Relaxed point defects in TaTi2W2C5 (P63/mmc)

Each is one defect in a periodic cell, named by the atoms that it adds and removes. Nearby atoms may have rearranged, and its site needn't be the most stable one. Unless it was free, the lattice is the bulk crystal's, which may come from another functional.

Cu in place of one Ti atom (C70CuTa14Ti27W28), relaxed in r2SCAN:
140
Lattice="-7.5741 -2.6238 0 6.0593 -5.2475 0 0 0 26.0944" pbc="T T T"
Ta -0.002 -5.259 0.014
Ta -7.56 -2.619 0.014
Ta -4.552 -2.613 0.014
Ta -1.513 -2.623 0.007
C -1.564 -6.09 1.267
C 1.57 -6.092 1.267
C -6.059 -3.558 1.267
C -3.037 -3.488 1.322
C -0.001 -3.51 1.322
C 3.031 -3.497 1.302
C -1.501 -0.87 1.322
Cu 0.002 -6.995 2.286
Ti -1.492 -4.394 2.609
Ti 1.499 -4.399 2.604
Ti 4.579 -4.374 2.604
Ti -4.557 -4.343 2.604
Ti -3.057 -1.756 2.609
Ti 0.01 -1.719 2.609
C -3.024 -5.252 3.858
C 0.002 -5.238 3.87
C 3.025 -5.247 3.858
C -4.535 -2.628 3.87
C -1.513 -2.623 3.861
C 1.52 -2.617 3.858
C -0.007 -0.003 3.87
W -1.507 -6.126 5.114
W 1.51 -6.124 5.114
W -6.057 -3.49 5.114
W -3.016 -3.506 5.139
W 0.003 -3.483 5.139
W 3.031 -3.497 5.121
W -1.526 -0.88 5.139
C -3.022 -5.251 6.529
C 0.002 -5.244 6.527
C 3.025 -5.249 6.529
C -4.541 -2.624 6.527
C -1.513 -2.623 6.539
C 1.518 -2.616 6.529
C 0 0 6.527
W -1.511 -6.123 7.923
W 1.514 -6.122 7.923
W -6.057 -3.495 7.923
W -3.027 -3.499 7.931
W 0.003 -3.495 7.931
W 3.031 -3.497 7.923
W -1.515 -0.873 7.931
C -3.027 -5.249 9.197
C 0.002 -5.246 9.197
C 3.029 -5.246 9.197
C -7.573 -2.623 9.197
C -4.542 -2.623 9.197
C -1.513 -2.623 9.2
C 1.518 -2.621 9.197
Ti 0.002 -6.996 10.464
Ti -4.544 -4.372 10.465
Ti -1.513 -4.373 10.467
Ti 1.517 -4.373 10.465
Ti 4.547 -4.371 10.465
Ti -3.029 -1.748 10.467
Ti 0.002 -1.747 10.467
C -1.513 -6.121 11.73
C 1.517 -6.121 11.73
C -6.058 -3.497 11.73
C -3.028 -3.497 11.732
C 0.002 -3.497 11.732
C 3.031 -3.497 11.73
C -1.513 -0.874 11.732
Ta -1.513 -7.87 13.052
Ta -3.028 -5.247 13.052
Ta 0.002 -5.247 13.052
Ta 3.032 -5.246 13.052
Ta -4.543 -2.623 13.052
Ta -1.513 -2.623 13.053
Ta 1.517 -2.623 13.052
C 0.002 -6.996 14.373
C -4.542 -4.372 14.373
C -1.513 -4.372 14.373
C 1.516 -4.371 14.373
C 4.546 -4.372 14.373
C -3.028 -1.748 14.373
C 0.002 -1.748 14.373
Ti -1.513 -6.121 15.637
Ti 1.516 -6.121 15.637
Ti -6.058 -3.497 15.637
Ti -3.028 -3.498 15.637
Ti 0.002 -3.497 15.637
Ti 3.031 -3.497 15.637
Ti -1.513 -0.873 15.637
C -3.028 -5.246 16.906
C 0.001 -5.247 16.906
C 3.032 -5.246 16.906
C -7.572 -2.623 16.906
C -4.543 -2.622 16.906
C -1.513 -2.623 16.907
C 1.516 -2.623 16.906
W 0.002 -6.996 18.175
W -4.543 -4.371 18.174
W -1.513 -4.372 18.176
W 1.516 -4.373 18.174
W 4.547 -4.372 18.174
W -3.028 -1.748 18.176
W 0.002 -1.748 18.176
C -3.029 -5.247 19.573
C 0.002 -5.247 19.575
C 3.032 -5.246 19.573
C -7.572 -2.623 19.575
C -4.543 -2.623 19.575
C -1.513 -2.623 19.574
C 1.517 -2.623 19.573
W 0.002 -6.996 20.976
W -4.543 -4.373 20.974
W -1.513 -4.372 20.976
W 1.517 -4.371 20.974
W 4.545 -4.372 20.974
W -3.028 -1.748 20.976
W 0.002 -1.748 20.976
C -1.513 -7.868 22.242
C -3.028 -5.246 22.24
C 0.004 -5.247 22.242
C 3.031 -5.247 22.239
C -4.544 -2.624 22.242
C -1.513 -2.623 22.242
C 1.516 -2.623 22.24
Ti -1.509 -6.118 23.509
Ti 1.518 -6.126 23.509
Ti -6.063 -3.496 23.509
Ti -3.029 -3.495 23.499
Ti 0 -3.499 23.499
Ti 3.031 -3.497 23.488
Ti -1.511 -0.874 23.499
C 0.002 -6.996 24.774
C -4.548 -4.371 24.771
C -1.515 -4.37 24.775
C 1.518 -4.377 24.771
C 4.55 -4.368 24.771
C 0.001 -1.751 24.775
C -3.025 -1.747 24.775
Ta -3.042 -5.231 26.089
Ta 3.052 -5.242 26.089
Ta 1.51 -2.643 26.089

Cu in place of one Ta atom (C70CuTa13Ti28W28), relaxed in r2SCAN:
140
Lattice="-7.5741 -2.6238 0 6.0593 -5.2475 0 0 0 26.0944" pbc="T T T"
Ta -3.004 -5.282 0.009
Cu -7.571 -2.625 -0.002
Ta -4.585 -2.626 0.009
Ta -1.495 -2.585 0.009
C -1.512 -6.08 1.333
C 1.502 -6.123 1.31
C -6.023 -3.518 1.333
C -3.028 -3.497 1.317
C 0.007 -3.483 1.311
C 3.041 -3.509 1.31
C -1.549 -0.893 1.333
Ti -0.013 -6.999 2.568
Ti -4.525 -4.386 2.61
Ti 1.517 -4.372 2.58
Ti 4.557 -4.383 2.568
Ti -1.509 -4.35 2.61
Ti -3.049 -1.756 2.61
Ti 0.006 -1.734 2.568
C 3.03 -5.249 3.85
C -7.572 -2.623 3.841
C -3.023 -5.248 3.852
C 0 -5.243 3.85
C -4.547 -2.626 3.852
C -1.514 -2.617 3.852
C 1.52 -2.623 3.85
W -1.512 -6.121 5.11
W 1.515 -6.119 5.118
W -6.058 -3.499 5.11
W -3.028 -3.497 5.123
W 0.004 -3.497 5.118
W 3.031 -3.499 5.118
W -1.514 -0.872 5.11
C -3.029 -5.248 6.518
C 0.002 -5.245 6.519
C 3.03 -5.247 6.519
C -7.572 -2.623 6.517
C -4.543 -2.621 6.518
C -1.511 -2.623 6.518
C 1.518 -2.624 6.519
W -1.514 -6.121 7.917
W 1.516 -6.121 7.919
W -6.057 -3.497 7.917
W -3.028 -3.497 7.921
W 0.002 -3.497 7.919
W 3.031 -3.498 7.919
W -1.513 -0.874 7.917
C -3.027 -5.247 9.19
C 0.001 -5.247 9.189
C 3.032 -5.247 9.189
C -7.572 -2.623 9.188
C -4.543 -2.624 9.19
C -1.513 -2.622 9.19
C 1.517 -2.622 9.189
Ti 0.002 -6.996 10.46
Ti -4.543 -4.372 10.46
Ti -1.513 -4.372 10.46
Ti 1.517 -4.372 10.463
Ti 4.546 -4.372 10.46
Ti -3.028 -1.748 10.46
Ti 0.002 -1.748 10.46
C -1.513 -6.121 11.725
C 1.517 -6.121 11.725
C -6.058 -3.497 11.725
C -3.028 -3.497 11.725
C 0.002 -3.497 11.725
C 3.031 -3.497 11.725
C -1.513 -0.873 11.725
Ta -3.028 -5.247 13.048
Ta 0.001 -5.246 13.048
Ta 3.032 -5.247 13.048
Ta -7.572 -2.623 13.048
Ta -4.543 -2.622 13.048
Ta -1.512 -2.623 13.048
Ta 1.517 -2.622 13.048
C 0.001 -6.996 14.371
C -4.542 -4.372 14.37
C -1.513 -4.372 14.37
C 1.517 -4.372 14.371
C 4.547 -4.372 14.371
C -3.028 -1.748 14.37
C 0.002 -1.748 14.371
Ti -1.513 -6.121 15.635
Ti 1.517 -6.121 15.636
Ti -6.057 -3.498 15.635
Ti -3.028 -3.497 15.633
Ti 0.002 -3.498 15.636
Ti 3.031 -3.497 15.636
Ti -1.513 -0.874 15.635
C -3.028 -5.248 16.906
C 0.002 -5.247 16.906
C 3.032 -5.246 16.906
C -7.572 -2.623 16.908
C -4.543 -2.622 16.906
C -1.512 -2.622 16.906
C 1.516 -2.623 16.906
W 0.002 -6.995 18.179
W -4.543 -4.371 18.177
W -1.514 -4.372 18.177
W 1.517 -4.372 18.175
W 4.546 -4.372 18.179
W -3.027 -1.748 18.177
W 0.002 -1.748 18.179
C -3.029 -5.245 19.577
C 0 -5.246 19.578
C 3.032 -5.248 19.578
C -7.572 -2.623 19.578
C -4.541 -2.622 19.577
C -1.513 -2.624 19.577
C 1.518 -2.621 19.578
W 0.003 -6.997 20.985
W -4.542 -4.37 20.977
W -1.515 -4.372 20.977
W 1.517 -4.372 20.972
W 4.547 -4.37 20.985
W -3.026 -1.75 20.977
W 0 -1.749 20.985
C 0.003 -5.252 22.243
C -3.031 -5.246 22.246
C 3.035 -5.243 22.243
C -4.541 -2.62 22.246
C -1.512 -2.626 22.246
C 1.512 -2.621 22.243
C -7.572 -2.623 22.255
Ti -1.518 -6.136 23.527
Ti 1.538 -6.113 23.485
Ti -6.068 -3.486 23.527
Ti -3.028 -3.497 23.515
Ti -0.002 -3.519 23.485
Ti 3.014 -3.483 23.485
Ti -1.498 -0.87 23.527
C 0.038 -6.976 24.763
C -4.552 -4.36 24.785
C -1.518 -4.386 24.785
C 1.517 -4.372 24.779
C 4.511 -4.351 24.763
C 0.001 -1.789 24.763
C -3.013 -1.746 24.785
Ta -0.016 -5.285 26.087
Ta 3.074 -5.243 26.087
Ta 1.493 -2.588 26.087

Cu in place of one W atom (C70CuTa14Ti28W27), relaxed in r2SCAN:
140
Lattice="-7.5741 -2.6238 0 6.0593 -5.2475 0 0 0 26.0944" pbc="T T T"
Ta -3.029 -5.247 0.02
Ta 0 -5.249 0.02
Ta 3.039 -5.243 0.01
Ta 6.058 -5.247 0.02
Ta -4.553 -2.618 0.01
Ta -1.516 -2.634 0.01
Ta 1.515 -2.624 0.005
C -1.515 -6.122 1.347
C 1.517 -6.12 1.326
C -6.063 -3.497 1.32
C -3.032 -3.497 1.326
C 0 -3.502 1.32
C 3.033 -3.496 1.32
C -1.515 -0.877 1.326
Ti -0.013 -6.993 2.622
Ti -4.563 -4.353 2.565
Ti -1.512 -4.386 2.622
Ti 1.541 -4.367 2.565
Ti 4.555 -4.363 2.622
Ti -0.008 -1.775 2.565
Ti -3.03 -1.749 2.567
C -3.071 -5.221 3.862
C 0.044 -5.225 3.862
C 3.041 -5.244 3.868
C -4.553 -2.615 3.868
C -1.518 -2.635 3.868
C 1.515 -2.624 3.862
C -0.002 -0.049 3.862
Cu -1.515 -6.122 4.992
W 1.522 -6.103 5.113
W -6.072 -3.516 5.126
W -3.05 -3.502 5.113
W 0.021 -3.501 5.126
W 3.021 -3.478 5.126
W -1.501 -0.89 5.113
C 3.047 -5.236 6.518
C -4.563 -2.614 6.518
C -1.513 -2.645 6.518
C 1.515 -2.624 6.548
C -3.11 -5.202 6.581
C 0.08 -5.201 6.581
C 0.001 -0.092 6.581
W -1.515 -6.122 7.813
W 1.524 -6.112 7.92
W -6.068 -3.504 7.924
W -3.043 -3.495 7.92
W 0.01 -3.503 7.924
W 3.029 -3.488 7.924
W -1.511 -0.888 7.92
C -1.519 -7.86 9.167
C -0.007 -5.257 9.167
C -3.018 -5.249 9.167
C 3.033 -5.249 9.193
C -4.545 -2.62 9.193
C -1.518 -2.626 9.193
C 1.515 -2.624 9.199
Ti -0.001 -6.996 10.446
Ti -1.515 -4.374 10.446
Ti 4.546 -4.373 10.446
Ti -4.548 -4.373 10.459
Ti 1.517 -4.37 10.459
Ti 0.001 -1.752 10.459
Ti -3.03 -1.749 10.451
C -1.515 -6.122 11.712
C 1.513 -6.122 11.721
C -6.058 -3.496 11.719
C -3.029 -3.5 11.721
C -0.002 -3.498 11.719
C 3.031 -3.5 11.719
C -1.514 -0.873 11.721
Ta -3.03 -5.25 13.041
Ta -0.002 -5.246 13.041
Ta 3.027 -5.248 13.041
Ta -7.572 -2.623 13.041
Ta -4.543 -2.625 13.041
Ta -1.514 -2.622 13.041
Ta 1.515 -2.624 13.046
C 0 -6.996 14.364
C -4.543 -4.373 14.366
C -1.515 -4.373 14.364
C 1.514 -4.374 14.366
C 4.545 -4.373 14.364
C -3.03 -1.749 14.365
C -0.001 -1.748 14.366
Ti -1.515 -6.122 15.635
Ti 1.515 -6.121 15.629
Ti -6.059 -3.499 15.631
Ti -3.03 -3.499 15.629
Ti 0 -3.498 15.631
Ti 3.029 -3.498 15.631
Ti -1.514 -0.875 15.629
C -3.029 -5.247 16.901
C 0 -5.248 16.901
C 3.03 -5.248 16.901
C -4.544 -2.624 16.901
C -1.515 -2.624 16.901
C 1.515 -2.624 16.901
C 0 0 16.901
W 0 -6.997 18.172
W -4.544 -4.373 18.171
W -1.515 -4.373 18.172
W 1.515 -4.373 18.171
W 4.545 -4.373 18.172
W -3.03 -1.749 18.173
W 0 -1.749 18.171
C -3.03 -5.248 19.573
C 0 -5.247 19.573
C 3.03 -5.248 19.573
C -4.545 -2.623 19.573
C -1.515 -2.624 19.573
C 1.515 -2.624 19.572
C 0 0 19.573
W 0 -6.997 20.974
W -4.545 -4.373 20.974
W -1.515 -4.373 20.974
W 1.515 -4.373 20.974
W 4.544 -4.373 20.974
W -3.03 -1.749 20.975
W 0 -1.749 20.974
C -3.03 -5.248 22.245
C 0 -5.247 22.245
C 3.029 -5.248 22.245
C -4.544 -2.624 22.245
C -1.515 -2.623 22.245
C 1.515 -2.624 22.244
C 0 0 22.245
Ti -1.515 -6.122 23.521
Ti 1.514 -6.122 23.512
Ti -6.059 -3.498 23.508
Ti -3.029 -3.499 23.512
Ti -0.001 -3.498 23.508
Ti 3.03 -3.499 23.508
Ti -1.514 -0.874 23.512
C -0.002 -6.997 24.778
C -4.543 -4.373 24.778
C -1.513 -4.374 24.778
C 1.515 -4.374 24.778
C 4.545 -4.371 24.778
C -3.03 -1.749 24.781
C -0.001 -1.748 24.778

Cu in place of one C atom (C69CuTa14Ti28W28), relaxed in r2SCAN:
140
Lattice="-7.5741 -2.6238 0 6.0593 -5.2475 0 0 0 26.0944" pbc="T T T"
C -1.514 -6.124 1.305
C 1.512 -6.125 1.306
C -6.06 -3.495 1.305
C -3.028 -3.497 1.298
C 0.001 -3.492 1.306
C 3.037 -3.499 1.306
C -1.51 -0.873 1.305
Ti -0.011 -7.002 2.584
Ti -4.534 -4.379 2.572
Ti -1.511 -4.361 2.572
Ti 1.517 -4.372 2.579
Ti 4.558 -4.379 2.584
Ti -3.038 -1.752 2.572
Ti 0.002 -1.734 2.584
C -3.046 -5.233 3.818
C 0.018 -5.22 3.829
C 3.001 -5.246 3.829
C -4.522 -2.614 3.818
C -1.515 -2.645 3.818
C 1.532 -2.65 3.829
C -7.572 -2.623 3.926
W -1.516 -5.997 5.045
W -5.948 -3.556 5.045
W -1.619 -0.939 5.045
W 1.502 -6.115 5.118
W -3.028 -3.497 5.115
W 0.015 -3.488 5.118
W 3.033 -3.513 5.118
C 3 -5.271 6.524
C -3.021 -5.226 6.524
C -0.003 -5.207 6.524
Cu -7.572 -2.623 6.524
C -4.529 -2.639 6.524
C -1.534 -2.627 6.524
C 1.554 -2.638 6.524
W 1.503 -6.115 7.931
W -3.028 -3.497 7.933
W 0.015 -3.488 7.931
W 3.033 -3.513 7.931
W -1.516 -5.997 8.003
W -5.948 -3.556 8.003
W -1.619 -0.939 8.003
C -7.572 -2.623 9.122
C -3.046 -5.233 9.231
C 0.018 -5.22 9.22
C 3.001 -5.246 9.22
C -4.522 -2.614 9.231
C -1.515 -2.645 9.231
C 1.532 -2.65 9.22
Ti -0.011 -7.002 10.464
Ti -4.534 -4.379 10.477
Ti -1.511 -4.361 10.477
Ti 1.517 -4.372 10.469
Ti 4.558 -4.379 10.465
Ti -3.038 -1.752 10.477
Ti 0.002 -1.734 10.465
C -1.514 -6.124 11.743
C 1.512 -6.125 11.742
C -6.06 -3.495 11.743
C 0.001 -3.492 11.742
C 3.037 -3.499 11.742
C -1.51 -0.873 11.743
C -3.028 -3.497 11.75
Ta -3.025 -5.247 13.056
Ta 0.003 -5.248 13.054
Ta 3.032 -5.245 13.054
Ta -7.572 -2.623 13.064
Ta -4.544 -2.625 13.056
Ta -1.514 -2.62 13.056
Ta 1.515 -2.623 13.054
C 0.001 -6.995 14.377
C -4.543 -4.372 14.376
C -1.513 -4.372 14.376
C 1.517 -4.372 14.374
C 4.546 -4.373 14.377
C -3.028 -1.748 14.376
C 0.003 -1.748 14.377
Ti -1.515 -6.121 15.644
Ti 1.515 -6.121 15.64
Ti -6.057 -3.496 15.644
Ti -3.028 -3.497 15.645
Ti 0.003 -3.496 15.64
Ti 3.031 -3.499 15.64
Ti -1.512 -0.875 15.644
C -3.028 -5.246 16.906
C 0.002 -5.246 16.906
C 3.031 -5.247 16.906
C -7.572 -2.623 16.906
C -4.543 -2.623 16.906
C -1.513 -2.623 16.906
C 1.517 -2.623 16.906
W 0.002 -6.996 18.173
W -4.543 -4.372 18.173
W -1.513 -4.372 18.173
W 1.517 -4.372 18.172
W 4.546 -4.372 18.173
W -3.028 -1.748 18.173
W 0.002 -1.748 18.173
C -3.028 -5.247 19.571
C 0.002 -5.246 19.571
C 3.031 -5.246 19.571
C -7.572 -2.623 19.571
C -4.543 -2.623 19.571
C -1.513 -2.622 19.571
C 1.516 -2.624 19.571
W 0.002 -6.996 20.97
W -4.543 -4.372 20.97
W -1.513 -4.372 20.97
W 1.516 -4.372 20.971
W 4.546 -4.372 20.97
W -3.028 -1.748 20.97
W 0.001 -1.748 20.97
C -3.028 -5.246 22.237
C 0.001 -5.246 22.237
C 3.031 -5.247 22.237
C -7.573 -2.623 22.237
C -4.543 -2.623 22.237
C -1.513 -2.623 22.237
C 1.517 -2.623 22.237
Ti -1.515 -6.121 23.499
Ti 1.515 -6.121 23.503
Ti -6.057 -3.496 23.499
Ti -3.028 -3.497 23.498
Ti 0.003 -3.497 23.503
Ti 3.031 -3.499 23.503
Ti -1.512 -0.875 23.498
C 0.001 -6.995 24.766
C -4.543 -4.372 24.767
C -1.513 -4.372 24.767
C 1.517 -4.372 24.768
C 4.545 -4.373 24.766
C -3.028 -1.748 24.767
C 0.003 -1.748 24.766
Ta -3.025 -5.247 26.087
Ta 0.002 -5.248 26.089
Ta 3.032 -5.245 26.089
Ta -7.572 -2.623 26.078
Ta -4.544 -2.625 26.087
Ta -1.514 -2.62 26.087
Ta 1.515 -2.623 26.089
